Relaxed crystal structures

Ca4P6O19 (P-1), relaxed in r2SCAN:
{"group": "P-1", "cell": {"a": 6.872, "b": 9.173, "c": 12.82, "alpha": 109.59, "beta": 99.91, "gamma": 91.63}, "sites": [["Ca", "2i", 0.0264, 0.1837, 0.1478], ["Ca", "2i", 0.0986, 0.6484, 0.3338], ["Ca", "2i", 0.1878, 0.0094, 0.6348], ["Ca", "2i", 0.3537, 0.8716, 0.1223], ["P", "2i", 0.125, 0.1875, 0.88], ["P", "2i", 0.2049, 0.6307, 0.6212], ["P", "2i", 0.2728, 0.0526, 0.3754], ["P", "2i", 0.2857, 0.4621, 0.0923], ["P", "2i", 0.3733, 0.3314, 0.5833], ["P", "2i", 0.465, 0.759, 0.8496], ["O", "2i", 0.0023, 0.1172, 0.9436], ["O", "2i", 0.0061, 0.7753, 0.2126], ["O", "2i", 0.0496, 0.5941, 0.6795], ["O", "2i", 0.1113, 0.0958, 0.2973], ["O", "2i", 0.1286, 0.4324, 0.1523], ["O", "2i", 0.1601, 0.7245, 0.5462], ["O", "2i", 0.1792, 0.9681, 0.4417], ["O", "2i", 0.2197, 0.2677, 0.6307], ["O", "2i", 0.2404, 0.35, 0.9652], ["O", "2i", 0.2891, 0.0892, 0.8369], ["O", "2i", 0.2887, 0.477, 0.5504], ["O", "2i", 0.3066, 0.8138, 0.9163], ["O", "2i", 0.3355, 0.6204, 0.0943], ["O", "2i", 0.3502, 0.1336, 0.1202], ["O", "2i", 0.3892, 0.2156, 0.4635], ["O", "2i", 0.3902, 0.7255, 0.7181], ["O", "2i", 0.4241, 0.6185, 0.3492], ["O", "2i", 0.4378, 0.9725, 0.3201], ["O", "2i", 0.4901, 0.4047, 0.1422]]}

NaH5P2O6 (Cc), relaxed in r2SCAN:
{"group": "Cc", "cell": {"a": 10.233, "b": 5.887, "c": 9.473, "beta": 90.87}, "sites": [["Na", "4a", 0, 0.0253, 0], ["H", "4a", 0.0168, 0.33, 0.7182], ["H", "4a", 0.1657, 0.5068, 0.9435], ["H", "4a", 0.1743, 0.1444, 0.2662], ["H", "4a", 0.3325, 0.0121, 0.0474], ["H", "4a", 0.3427, 0.3218, 0.7622], ["P", "4a", 0.1728, 0.503, 0.0905], ["P", "4a", 0.3373, -0.0054, 0.401], ["O", "4a", 0.0687, 0.3092, 0.6288], ["O", "4a", 0.1309, 0.2715, 0.1417], ["O", "4a", 0.1928, 0.0428, 0.3543], ["O", "4a", 0.3091, 0.4213, 0.6335], ["O", "4a", 0.3735, 0.2534, 0.8613], ["O", "4a", 0.4321, 0.1703, 0.352]]}

Al4As3P (P-43m), relaxed in r2SCAN:
{"group": "P-43m", "cell": {"a": 5.628}, "sites": [["P", "1a", 0, 0, 0], ["As", "3c", 0, 0.5, 0.5], ["Al", "4e", 0.2459, 0.2459, 0.2459]]}

Na4Sr2SiP4 (Cc), relaxed in r2SCAN:
{"group": "Cc", "cell": {"a": 9.253, "b": 16.032, "c": 7.284, "beta": 90.68}, "sites": [["Na", "4a", 0, 0.0712, 0], ["Na", "4a", 0.0854, 0.4231, 0.5352], ["Na", "4a", 0.0846, 0.2359, 0.699], ["Na", "4a", 0.301, 0.3542, 0.0236], ["Sr", "4a", 0.0038, 0.2608, 0.1962], ["Sr", "4a", 0.2892, 0.0264, 0.6943], ["Si", "4a", 0.2989, 0.1673, 0.3104], ["P", "4a", 0.0884, 0.0985, 0.4012], ["P", "4a", 0.2912, 0.3018, 0.4074], ["P", "4a", 0.2936, 0.1629, 0.9937], ["P", "4a", 0.5001, 0.0969, 0.4147]]}
